Relaxed structures from a DFT study of an N dangling bond (backed by two Si) near the interface of SiO2 on Si3N4 (model 2)

They can include metastable forms and reference structures, such as a clean host or a free molecule. Learned potentials proposed many of the starting structures, and made any amorphous part.

A periodic cell (H16N81O72Si94, charge +3), relaxed in r2SCAN:
263
Lattice="11.3 0 0 0 11.3 0 -0.2279 0.9257 25.4412" pbc="T T T"
Si 1.561 0.635 0.123
O 9.913 2.117 0.146
O 3.138 3.386 0.142
H 6.546 5.015 0.105
O 10.498 9.243 0.124
H 2.463 9.146 0.678
N 7.274 5.173 0.79
O 10.719 6.543 0.831
H 7.564 9.017 0.761
Si 8.745 1.241 0.883
N 2.121 5.818 0.879
O 2.952 0.904 0.979
H 2.691 6.616 1.131
N 0.378 0.142 1.244
N 7.021 8.304 1.221
Si 0.259 9.689 1.268
N 7.379 2.314 1.367
Si 3.14 2.446 1.461
N 1.866 9.081 1.497
N 9.608 4.229 1.555
Si 7.38 6.65 1.636
Si 7.912 3.908 1.799
H 5.705 0.391 1.925
N 1.631 2.978 2.244
Si 1.782 4.786 2.198
Si 10.23 5.738 2.161
Si 6.045 1.746 2.398
N 9.248 0.792 2.522
N 4.53 2.694 2.501
N 5.924 6.675 2.526
Si 5.908 8.373 2.523
N 8.768 6.503 2.746
Si 10.856 0.168 2.754
N 10.851 9.74 2.833
N 4.337 8.889 2.938
N 0.405 5.516 3.049
H 5.392 5.998 3.039
Si 2.693 9.298 2.995
H 10.085 9.142 3.106
H 2.951 0.361 3.243
N 7.504 4.231 3.486
N 2.816 4.865 3.581
N 2.912 10.847 3.839
Si 1.176 2.426 3.897
Si 3.848 3.494 3.945
Si 8.478 1.183 4.001
N 6.824 1.699 3.99
N 0.34 0.915 4.114
Si 8.181 5.651 4.145
N 6.495 8.935 4.096
N 1.993 8.31 4.213
H 1.017 8.587 4.322
Si 1.291 5.076 4.494
N 2.727 2.382 4.636
Si 4.843 8.79 4.617
Si 6.749 3.297 4.733
N 0.406 3.631 4.905
N 9.232 2.402 5.046
N 5.102 3.735 5.094
N 9.576 5.424 5.178
N 7.041 6.419 5.19
N 4.281 7.227 5.25
Si 7.337 8.119 5.311
N 8.845 11.203 5.262
Si 2.612 7.466 5.548
N 9.009 8.236 5.538
Si 3.439 11.115 5.5
Si 10.126 3.821 5.605
Si 0.512 0.253 5.77
N 1.812 5.942 5.809
N -0.001 9.877 5.834
N 4.359 9.775 5.904
Si 9.598 9.796 5.867
Si 5.589 6.684 6.168
N 4.378 1.07 6.261
Si 9.285 1.239 6.284
Si 2.926 1.997 6.283
N 7.425 3.747 6.287
N 2.057 0.464 6.369
Si 9.561 6.73 6.35
N 6.341 8.202 6.745
N 10.835 1.123 6.905
Si 4.914 3.825 6.852
N 11.004 7.175 7.091
N 2.01 8.073 7.115
Si 0.437 8.792 7.132
N 3.25 3.446 7.197
N 5.523 5.427 7.318
Si 1.247 6.453 7.31
Si 5.426 9.547 7.284
N 10.207 3.793 7.412
Si 7.249 5.128 7.41
N 6.341 10.988 7.605
N 8.345 1.4 7.697
N 8.6 6.157 7.651
Si 5.147 1.022 7.777
N 5.725 2.612 7.849
Si 7.395 2.805 7.773
N 9.369 9.794 7.765
H 8.863 8.926 7.988
Si 10.854 2.337 8.133
Si 7.908 11.148 8.27
N 10.77 9.566 8.415
N 1.14 2.638 8.63
Si 2.367 3.799 8.611
Si 9.334 4.833 8.587
N 1.752 5.455 8.63
N 7.78 4.106 8.78
N 4.654 9.368 8.758
H 4.087 8.517 8.906
N 4.287 0.814 9.293
H 8.029 10.867 9.661
N 10.351 1.925 9.82
N 10.09 5.294 10.044
Si 2.039 6.446 9.994
N 3.53 7.308 9.977
Si 11.057 8.892 10.047
Si 4.476 10.53 9.986
N 3.198 3.464 10.142
Si 0.704 2.188 10.246
N 1.176 7.933 10.168
H 4.389 6.86 10.275
Si 3.566 1.803 10.529
N 9.589 8.136 10.605
H 6.919 8.451 10.658
N 1.932 1.176 10.79
N 2.992 10.099 10.845
Si 2.726 8.451 11.001
Si 9.55 6.533 11.098
N 0.129 10.214 11.054
N 7.805 1.579 11.175
N 5.712 10.75 11.184
H 7.197 2.386 11.287
N 0.671 3.543 11.254
Si 9.462 2.013 11.363
Si 8.128 8.675 11.447
Si 2.253 4.033 11.505
Si 10.663 4.534 11.548
N 2.122 5.691 11.535
N 8.512 10.343 11.509
Si 1.639 10.974 11.505
O 7.977 6.334 11.632
Si 7.229 11.399 11.796
Si 10.082 10.641 12.01
N 4.375 1.667 12.11
N 9.457 3.526 12.175
N 10.372 0.99 12.42
O 4.523 5.46 12.411
N 10.646 6.068 12.389
N 3.029 7.947 12.603
Si 5.049 11.427 12.621
Si 3.129 6.274 12.819
O 6.95 3.99 12.913
O 2.621 3.458 12.95
N 8.082 8.268 13.149
N 1.486 11.205 13.248
Si 7.722 6.597 13.293
H 3.364 8.624 13.275
Si 5.632 4.811 13.415
O 3.989 10.546 13.432
N 6.576 11.482 13.416
Si 3.848 2.589 13.507
Si 8.479 3.902 13.534
N 10.265 10.137 13.643
Si -0.102 11.584 13.82
O 6.283 6.217 13.954
N 8.803 5.508 14.117
Si 10.337 6.301 14.132
O 4.862 3.635 14.235
O 2.762 5.853 14.326
Si 9.108 9.076 14.304
Si 2.825 11.291 14.301
O 3.351 1.508 14.585
O 8.672 2.797 14.699
O 10.008 7.78 14.766
O 0.24 5.706 15.005
Si 6.865 11.059 15.079
O 8.134 10.005 15.242
O 0.057 0.896 15.267
Si 1.762 5.582 15.579
O 5.541 10.344 15.676
O 2.822 10.543 15.716
O 7.078 1.135 15.927
O 1.874 4.065 16.126
Si 8.241 2.237 16.185
Si 4.194 10.148 16.548
O 2.151 6.658 16.712
Si 10.952 0.892 16.856
O 9.405 1.354 16.898
O 4.007 8.594 16.895
O 7.821 3.548 17.053
O 3.03 2.034 17.316
Si 1.787 3.05 17.39
O 9.016 5.981 17.407
O 0.458 2.136 17.463
O 10.664 8.108 17.539
O 0.038 10.733 17.483
Si 2.942 7.676 17.702
O 4.285 11.073 17.859
Si 7.896 4.91 17.959
O 6.407 5.583 18.064
Si 10.107 6.786 18.319
O 1.791 8.702 18.328
Si 0.239 9.291 18.258
Si 3.745 1.158 18.465
O 3.942 6.793 18.67
O 1.809 3.897 18.755
O 0.098 5.892 18.756
O 4.954 2.061 19.044
Si 5.261 5.958 19.181
O 8.477 4.565 19.426
O 2.7 0.844 19.682
Si 0.845 4.786 19.692
O 9.397 7.308 19.688
O 10.858 9.486 19.741
O 4.704 4.575 19.823
O 8.783 2.111 20.1
Si 4.959 3.07 20.314
O 10.938 3.861 20.304
Si 9.334 3.637 20.424
O 6.034 6.738 20.39
Si 9.874 8.526 20.638
O 1.895 5.425 20.754
O 6.444 11.745 20.782
Si 7.488 1.677 20.981
O 6.437 2.942 20.997
Si 2.947 1.164 21.255
O 3.746 2.601 21.319
O 8.533 9.194 21.271
O 8.928 4.002 21.948
O 10.782 7.962 21.864
O 3.976 11.353 21.863
Si 2.682 6.032 22.048
Si 5.927 6.497 21.994
O 1.535 1.125 22.066
Si 5.565 11.317 22.115
O 4.303 6.242 22.212
O 2.122 7.543 22.158
O 8.179 1.31 22.42
O 6.099 9.85 22.416
Si 7.519 9.1 22.544
O 1.137 9.921 22.548
O 6.643 5.191 22.616
O 6.889 7.609 22.745
Si 0.834 8.35 22.652
Si 0.811 11.391 23.098
Si 7.935 4.41 23.15
O 2.165 5.059 23.248
O 10.5 11.529 23.38
O 5.883 0.932 23.452
Si 7.346 1.56 23.785
O 8.382 9.795 23.777
O 7.283 3.156 23.969
O 8.89 5.165 24.239
O 0.625 7.987 24.212
Si 9.369 10.934 24.424
O 1.081 2.825 24.568
Si 1.601 4.371 24.571
O 1.523 11.586 24.569
N 0.188 5.25 25.097
N 8.263 12.182 25.12
Si 9.899 4.643 25.407
Si 0.466 6.942 25.391

A periodic cell (H16N81O72Si94, charge +3), relaxed in r2SCAN:
263
Lattice="11.3 0 0 0 11.3 0 -0.2279 0.9257 25.4412" pbc="T T T"
Si 1.522 0.621 0.13
O 9.891 2.11 0.138
O 3.109 3.374 0.136
H 6.545 5.03 0.068
O 10.463 9.236 0.133
H 7.521 9.001 0.709
H 2.414 9.139 0.652
N 7.24 5.181 0.786
N 2.092 5.815 0.848
O 10.684 6.535 0.81
Si 8.721 1.241 0.881
O 2.918 0.889 0.979
H 2.636 6.624 1.122
N 7 8.299 1.21
N 0.346 0.125 1.259
Si 0.222 9.673 1.28
N 7.353 2.317 1.358
Si 3.109 2.432 1.452
N 9.575 4.226 1.541
N 1.83 9.059 1.479
Si 7.362 6.65 1.637
Si 7.882 3.913 1.787
H 5.687 0.385 1.916
Si 10.2 5.734 2.142
N 1.592 2.966 2.227
Si 1.743 4.781 2.162
Si 6.021 1.742 2.388
N 9.219 0.795 2.515
N 4.5 2.683 2.487
Si 5.902 8.396 2.521
N 5.927 6.695 2.562
N 8.753 6.508 2.741
Si 10.815 0.15 2.77
N 4.326 8.924 2.912
N 10.828 9.723 2.853
N 0.371 5.505 3.023
Si 2.664 9.279 2.971
H 5.384 6.03 3.08
H 2.821 0.339 3.199
H 10.082 9.123 3.173
N 7.488 4.25 3.479
N 2.777 4.854 3.545
N 2.825 10.837 3.812
Si 1.124 2.409 3.882
Si 3.813 3.49 3.919
Si 8.46 1.182 4.003
N 6.801 1.709 3.978
N 0.284 0.906 4.133
N 6.483 8.935 4.097
Si 8.179 5.666 4.154
N 1.973 8.243 4.16
H 0.979 8.454 4.236
Si 1.24 5.044 4.458
N 2.68 2.389 4.609
Si 4.821 8.796 4.593
Si 6.716 3.307 4.709
N 0.36 3.613 4.887
N 9.176 2.444 5.06
N 5.064 3.752 5.067
N 9.569 5.439 5.195
N 7.042 6.427 5.213
N 4.286 7.196 5.152
N 8.861 11.245 5.228
Si 7.335 8.136 5.34
Si 2.623 7.373 5.463
N 9.013 8.242 5.544
Si 3.362 11.136 5.462
Si 10.103 3.835 5.623
Si 0.435 0.262 5.819
N 1.795 5.873 5.781
N 4.267 9.776 5.85
Si 9.478 9.829 6.013
N 11.223 9.897 6.013
Si 5.563 6.698 6.135
N 4.299 1.099 6.228
Si 9.218 1.259 6.31
Si 2.855 2.024 6.261
N 7.372 3.762 6.268
N 1.998 0.489 6.357
Si 9.583 6.772 6.367
N 6.258 8.228 6.717
Si 4.862 3.857 6.824
N 10.782 1.188 6.914
N 2.124 7.975 7.038
N 11.048 7.186 7.107
Si 0.587 8.76 7.146
N 3.2 3.468 7.177
Si 5.327 9.579 7.229
N 5.49 5.449 7.292
Si 1.285 6.415 7.297
N 10.191 3.817 7.424
Si 7.236 5.172 7.369
N 8.601 6.178 7.647
N 8.849 10.008 7.605
N 6.156 11.037 7.565
N 8.219 1.421 7.666
Si 5.043 1.058 7.754
N 5.65 2.647 7.829
Si 7.324 2.833 7.769
Si 10.844 2.372 8.155
H 9.004 9.233 8.242
Si 7.731 11.147 8.189
N 1.136 2.647 8.649
Si 2.372 3.787 8.633
Si 9.304 4.849 8.583
N 1.835 5.479 8.661
H 3.692 8.784 8.654
N 0.487 9.368 8.707
N 4.478 9.426 8.682
N 7.733 4.141 8.75
N 4.248 0.846 9.304
H 7.728 11.014 9.608
N 10.348 1.942 9.84
N 10.097 5.278 10.024
Si 2.221 6.403 10.043
H 4.618 7.03 9.969
N 3.657 7.328 10.033
Si 4.457 10.559 9.964
N 3.215 3.458 10.162
Si -0.041 8.849 10.207
Si 0.706 2.188 10.266
N 1.353 7.861 10.422
Si 3.56 1.805 10.563
N 9.71 8.14 10.576
H 7.035 8.449 10.596
N 1.93 1.174 10.824
N 3.041 10.107 10.925
Si 9.605 6.532 11.072
Si 2.934 8.45 11.13
N 5.72 10.732 11.149
N 7.817 1.598 11.245
N 0.178 10.185 11.202
N 0.705 3.565 11.258
Si 9.474 2.026 11.384
H 7.213 2.393 11.433
Si 8.226 8.683 11.411
Si 2.283 4.006 11.543
Si 10.688 4.54 11.536
N 8.568 10.357 11.464
N 2.256 5.673 11.577
O 8.032 6.348 11.608
Si 1.679 10.988 11.579
Si 7.254 11.378 11.761
N 4.398 1.64 12.128
Si 10.095 10.675 12.06
N 9.498 3.538 12.191
N 10.42 1.018 12.431
O 4.62 5.367 12.415
N 10.705 6.082 12.352
Si 5.069 11.387 12.612
N 3.289 7.902 12.687
Si 3.277 6.215 12.865
O 2.66 3.423 12.983
O 7.027 3.948 12.958
N 8.148 8.275 13.117
Si 7.782 6.6 13.274
N 1.524 11.226 13.311
Si 5.719 4.768 13.45
H 3.573 8.548 13.41
N 6.602 11.409 13.391
Si 3.901 2.566 13.538
O 4.02 10.531 13.468
Si 8.56 3.911 13.568
N 10.252 10.199 13.697
O 6.343 6.208 13.939
Si -0.071 11.622 13.855
N 8.857 5.524 14.118
Si 10.393 6.309 14.09
O 4.926 3.604 14.267
Si 9.141 9.074 14.313
Si 2.868 11.289 14.346
O 2.856 5.811 14.358
O 3.424 1.494 14.63
O 8.765 2.808 14.733
O 10.078 7.791 14.734
O 0.308 5.712 14.952
Si 6.888 11.028 15.069
O 0.077 0.943 15.299
O 8.131 9.95 15.263
Si 1.802 5.567 15.579
O 5.562 10.344 15.7
O 2.849 10.535 15.755
O 7.116 1.128 15.875
O 1.876 4.055 16.144
Si 8.269 2.228 16.188
Si 4.223 10.143 16.581
O 2.17 6.657 16.705
Si 10.96 0.895 16.884
O 9.407 1.336 16.932
O 4.032 8.587 16.925
O 7.814 3.531 17.053
O 3.021 2.018 17.329
Si 1.786 3.045 17.412
O 9.008 5.969 17.401
O 0.452 2.139 17.512
O 10.664 8.099 17.532
O 0.051 10.726 17.483
Si 2.95 7.67 17.71
O 4.308 11.069 17.891
Si 7.891 4.896 17.957
O 6.4 5.566 18.07
Si 10.098 6.778 18.309
O 1.791 8.691 18.329
Si 0.239 9.28 18.254
Si 3.743 1.152 18.481
O 3.936 6.778 18.681
O 1.818 3.901 18.771
O 0.088 5.883 18.752
O 4.945 2.065 19.055
Si 5.258 5.948 19.189
O 8.474 4.554 19.424
O 2.691 0.84 19.692
Si 0.837 4.786 19.696
O 9.38 7.304 19.673
O 10.847 9.479 19.732
O 4.699 4.572 19.844
O 8.776 2.101 20.103
Si 4.951 3.066 20.33
O 10.932 3.856 20.307
Si 9.329 3.627 20.425
O 6.028 6.738 20.393
Si 9.863 8.516 20.627
O 1.879 5.438 20.757
O 6.432 11.739 20.779
Si 7.479 1.667 20.982
O 6.431 2.934 21.007
Si 2.934 1.159 21.265
O 3.738 2.593 21.334
O 8.526 9.182 21.272
O 10.778 7.942 21.841
O 8.918 3.993 21.947
O 3.962 11.341 21.866
Si 5.914 6.493 21.996
O 1.521 1.122 22.074
Si 2.67 6.031 22.055
Si 5.552 11.305 22.11
O 4.29 6.239 22.217
O 2.117 7.543 22.177
O 8.166 1.298 22.422
O 6.086 9.836 22.402
Si 7.506 9.09 22.541
O 1.113 9.919 22.537
O 6.625 5.182 22.61
Si 0.817 8.347 22.643
O 6.878 7.599 22.752
Si 7.916 4.399 23.143
Si 0.788 11.385 23.099
O 2.146 5.045 23.242
O 5.868 0.917 23.45
O 10.478 11.52 23.383
Si 7.328 1.551 23.782
O 8.359 9.79 23.777
O 7.262 3.148 23.961
O 8.863 5.161 24.234
O 0.58 7.992 24.2
Si 9.345 10.929 24.428
O 1.048 2.813 24.573
Si 1.573 4.359 24.563
O 1.492 11.576 24.573
N 0.16 5.243 25.084
N 8.239 12.177 25.121
Si 9.873 4.636 25.398
Si 0.433 6.938 25.371

A periodic cell (H16N81O72Si94, net moment 1 μB), relaxed in HSE06:
263
Lattice="11.3 0 0 0 11.3 0 -0.2279 0.9257 25.4412" pbc="T T T"
Si 1.517 0.674 0.143
O 9.858 2.153 0.093
O 3.105 3.403 0.132
O 10.491 9.278 0.119
H 6.306 5.035 0.369
H 2.426 9.189 0.685
N 7.231 5.188 0.752
O 10.678 6.557 0.825
Si 8.711 1.305 0.894
N 2.09 5.827 0.872
H 7.607 9.007 0.911
O 2.909 0.949 0.973
N 0.329 0.173 1.244
H 2.616 6.642 1.165
N 6.967 8.296 1.218
N 7.34 2.361 1.348
Si 0.23 9.725 1.295
Si 3.09 2.487 1.475
N 1.831 9.117 1.5
N 9.582 4.241 1.553
Si 7.306 6.634 1.655
Si 7.88 3.967 1.788
H 5.656 0.457 1.902
N 1.571 3.012 2.223
Si 1.721 4.822 2.216
Si 10.184 5.753 2.168
Si 6.007 1.802 2.394
N 9.217 0.864 2.498
N 4.485 2.746 2.484
N 5.852 6.674 2.521
Si 5.866 8.36 2.537
N 8.727 6.52 2.741
Si 10.801 0.213 2.771
N 10.8 9.791 2.83
N 4.311 8.926 2.925
N 0.36 5.559 3.045
Si 2.674 9.331 3.007
H 5.348 6.031 3.095
H 10.121 9.157 3.219
H 2.689 0.391 3.27
N 7.481 4.275 3.482
N 2.751 4.895 3.584
N 2.813 10.869 3.831
Si 1.102 2.466 3.894
Si 3.788 3.532 3.933
Si 8.455 1.257 3.994
N 6.787 1.758 3.965
N 0.27 0.961 4.113
N 6.462 8.947 4.096
Si 8.161 5.686 4.161
N 1.952 8.301 4.184
H 0.991 8.604 4.324
Si 1.211 5.09 4.494
N 2.661 2.418 4.598
Si 4.805 8.821 4.602
Si 6.711 3.352 4.719
N 0.342 3.651 4.912
N 9.164 2.466 5.052
N 5.049 3.776 5.062
N 9.558 5.474 5.195
N 7.022 6.443 5.222
N 4.248 7.234 5.186
N 8.838 11.287 5.163
Si 7.311 8.15 5.326
Si 2.59 7.441 5.496
N 8.99 8.27 5.526
Si 3.336 11.159 5.461
Si 10.065 3.852 5.62
Si 0.412 0.298 5.784
N 1.76 5.936 5.81
N 4.247 9.802 5.862
N 11.197 9.931 5.939
Si 9.445 9.881 5.959
Si 5.534 6.728 6.141
N 4.27 1.125 6.213
Si 2.837 2.049 6.249
Si 9.193 1.276 6.29
N 7.343 3.829 6.269
N 1.967 0.522 6.35
Si 9.539 6.8 6.367
N 6.245 8.249 6.698
Si 4.862 3.88 6.817
N 10.757 1.199 6.902
N 11.016 7.209 7.111
N 2.063 8.055 7.062
Si 0.51 8.805 7.11
N 3.187 3.498 7.158
Si 5.329 9.599 7.223
N 5.457 5.485 7.296
Si 1.276 6.473 7.334
N 10.159 3.83 7.427
Si 7.204 5.206 7.357
N 8.823 10.113 7.528
N 6.143 11.078 7.498
N 8.194 1.482 7.643
Si 5.035 1.083 7.722
Si 7.29 2.884 7.737
N 8.581 6.196 7.656
N 5.621 2.671 7.827
Si 10.823 2.385 8.132
Si 7.702 11.201 8.136
H 9.473 9.744 8.229
N 1.124 2.661 8.621
Si 2.361 3.807 8.612
Si 9.265 4.852 8.579
N 11.169 9.23 8.606
N 1.821 5.498 8.679
N 4.626 9.37 8.728
N 7.691 4.176 8.751
H 4.149 8.484 8.93
N 4.271 0.805 9.285
H 7.714 11.07 9.562
N 10.365 1.928 9.826
N 10.072 5.238 10.041
Si 4.506 10.527 9.951
N 3.218 3.422 10.133
Si 2.227 6.407 10.082
N 3.71 7.277 10.056
Si 0.728 2.166 10.228
Si -0.001 8.732 10.213
H 4.596 6.841 10.264
Si 3.57 1.767 10.517
N 1.386 7.826 10.494
H 7.052 8.363 10.62
N 9.746 8.075 10.703
N 1.948 1.144 10.784
N 3.091 10.066 10.924
Si 9.603 6.466 11.123
Si 2.932 8.396 11.135
N 0.223 10.184 11.056
N 5.76 10.712 11.149
N 7.857 1.567 11.242
N 0.727 3.52 11.247
Si 9.512 1.98 11.371
H 7.254 2.364 11.407
Si 8.244 8.641 11.416
N 8.583 10.312 11.427
Si 2.306 3.972 11.52
Si 10.711 4.487 11.521
Si 1.712 10.946 11.512
N 2.287 5.616 11.601
O 8.035 6.259 11.665
Si 7.288 11.348 11.732
Si 10.143 10.612 11.958
N 4.409 1.601 12.104
N 9.538 3.48 12.208
N 10.449 0.95 12.391
O 4.675 5.332 12.432
N 10.723 6.002 12.371
Si 5.105 11.364 12.587
N 3.33 7.856 12.702
Si 3.31 6.174 12.846
O 2.682 3.382 12.965
O 7.061 3.898 12.99
N 8.136 8.228 13.13
Si 7.8 6.551 13.308
N 1.556 11.169 13.263
H 3.677 8.494 13.399
N 6.637 11.397 13.378
Si 3.916 2.521 13.5
Si 5.75 4.716 13.464
O 4.078 10.502 13.466
Si 8.601 3.877 13.566
N 10.319 10.088 13.588
Si -0.056 11.525 13.78
O 6.375 6.138 14
Si 10.416 6.264 14.08
N 8.884 5.478 14.154
O 4.946 3.54 14.255
Si 9.184 9.035 14.252
Si 2.893 11.25 14.29
O 2.912 5.766 14.363
O 3.422 1.458 14.602
O 10.088 7.743 14.728
O 8.806 2.789 14.755
O 0.34 5.702 14.964
Si 6.944 11.004 15.028
O 0.038 0.825 15.248
O 8.205 9.95 15.221
Si 1.841 5.564 15.553
O 5.631 10.312 15.702
O 2.895 10.513 15.72
O 7.164 1.09 15.877
Si 8.3 2.2 16.185
O 1.907 4.071 16.171
Si 4.267 10.141 16.54
O 2.201 6.664 16.682
Si 10.977 0.848 16.829
O 4.065 8.597 16.936
O 9.441 1.328 16.951
O 7.838 3.501 17.067
O 3.063 2.044 17.347
O 0.503 2.086 17.424
Si 1.801 3.034 17.401
O 9.015 5.96 17.422
O 10.678 8.077 17.547
O 0.067 10.699 17.481
Si 2.975 7.669 17.685
O 4.339 11.076 17.85
Si 7.906 4.871 17.953
O 6.416 5.542 18.07
Si 0.256 9.261 18.25
Si 10.105 6.766 18.326
O 1.807 8.673 18.32
Si 3.778 1.142 18.467
O 3.956 6.767 18.654
O 1.771 3.853 18.785
O 0.087 5.867 18.775
O 4.979 2.047 19.052
Si 5.266 5.933 19.176
O 8.489 4.546 19.422
O 2.737 0.807 19.681
Si 0.834 4.771 19.716
O 9.4 7.306 19.689
O 10.868 9.469 19.728
O 4.699 4.556 19.815
O 8.779 2.108 20.122
Si 4.96 3.057 20.316
O 10.927 3.859 20.343
Si 9.324 3.634 20.45
O 6.016 6.728 20.382
Si 9.878 8.526 20.636
O 1.888 5.427 20.759
O 6.442 11.757 20.795
Si 7.483 1.686 21.003
O 6.431 2.946 20.999
Si 2.951 1.142 21.255
O 3.744 2.581 21.308
O 8.537 9.193 21.261
O 10.784 7.974 21.858
O 3.984 11.345 21.874
O 1.534 1.103 22.046
O 8.892 4.01 21.951
Si 5.912 6.509 21.993
Si 2.661 6.04 22.068
Si 5.572 11.326 22.133
O 4.285 6.262 22.203
O 2.101 7.551 22.16
O 8.165 1.324 22.435
O 6.11 9.862 22.414
Si 7.53 9.113 22.548
O 6.628 5.206 22.594
O 1.124 9.93 22.574
O 6.881 7.627 22.71
Si 0.821 8.359 22.677
Si 0.798 11.406 23.118
Si 7.914 4.437 23.169
O 2.142 5.065 23.249
O 10.488 11.548 23.372
O 5.876 0.948 23.454
Si 7.337 1.582 23.804
O 8.392 9.826 23.754
O 7.242 3.177 23.947
O 8.885 5.199 24.211
O 0.596 7.988 24.216
Si 9.358 10.971 24.441
O 1.042 2.85 24.561
Si 1.562 4.395 24.591
O 1.507 11.635 24.569
N 8.25 0.914 25.119
N 0.149 5.276 25.077
Si 9.859 4.682 25.424
Si 0.429 6.954 25.414
